Relaxed crystal structures

K2Si2O5 (Aea2), relaxed in r2SCAN:
{"group": "Aea2", "cell": {"a": 7.011, "b": 16.149, "c": 5.217}, "sites": [["K", "8b", 0.9023, 0.1781, 0.47], ["Si", "8b", 0.1155, 0.0862, -0.0093], ["O", "4a", 0, 0, 0.9533], ["O", "8b", 0.9813, 0.1646, 0.9635], ["O", "8b", 0.2105, 0.0852, 0.2798]]}

Li2V2O5 (C2/m), relaxed in r2SCAN:
{"group": "C2/m", "cell": {"a": 21.404, "b": 2.782, "c": 5.754, "beta": 96.91}, "sites": [["V", "4i", 0.301, 0.5, 0.8942], ["V", "4i", 0.4168, 0, 0.7012], ["Li", "4i", 0.3044, 0.5, 0.4041], ["Li", "4i", 0.4175, 0, 0.2159], ["O", "4i", 0.2953, 0, 0.1321], ["O", "4i", 0.2991, 0, 0.6656], ["O", "4i", 0.3931, 0.5, 0.9233], ["O", "4i", 0.3993, 0.5, 0.4735], ["O", "4i", 0.4915, 0, 0.7524]]}

Li2Ti2O5 (P2/m), relaxed in r2SCAN:
{"group": "P2/m", "cell": {"a": 7.205, "b": 2.904, "c": 9.88, "beta": 121.66}, "sites": [["Ti", "2m", 0.2631, 0, 0.1814], ["Ti", "2n", 0.2848, 0.5, 0.6896], ["Li", "1h", 0.5, 0.5, 0.5], ["Li", "1d", 0.5, 0, 0], ["Li", "2m", 0.1008, 0, 0.3824], ["O", "1a", 0, 0, 0], ["O", "2m", 0.2221, 0, 0.7802], ["O", "2m", 0.396, 0, 0.6061], ["O", "2n", 0.4033, 0.5, 0.1233], ["O", "2n", 0.2166, 0.5, 0.2892], ["O", "1f", 0, 0.5, 0.5]]}

Li2Ti2O5 (P2/m), relaxed in LDA:
{"group": "P2/m", "cell": {"a": 7.055, "b": 2.866, "c": 9.649, "beta": 120.97}, "sites": [["Ti", "2m", 0.2641, 0, 0.1821], ["Ti", "2n", 0.2843, 0.5, 0.6916], ["Li", "1h", 0.5, 0.5, 0.5], ["Li", "1d", 0.5, 0, 0], ["Li", "2m", 0.1028, 0, 0.3854], ["O", "1a", 0, 0, 0], ["O", "2m", 0.2185, 0, 0.7827], ["O", "2m", 0.3978, 0, 0.6067], ["O", "2n", 0.4047, 0.5, 0.121], ["O", "2n", 0.216, 0.5, 0.2912], ["O", "1f", 0, 0.5, 0.5]]}
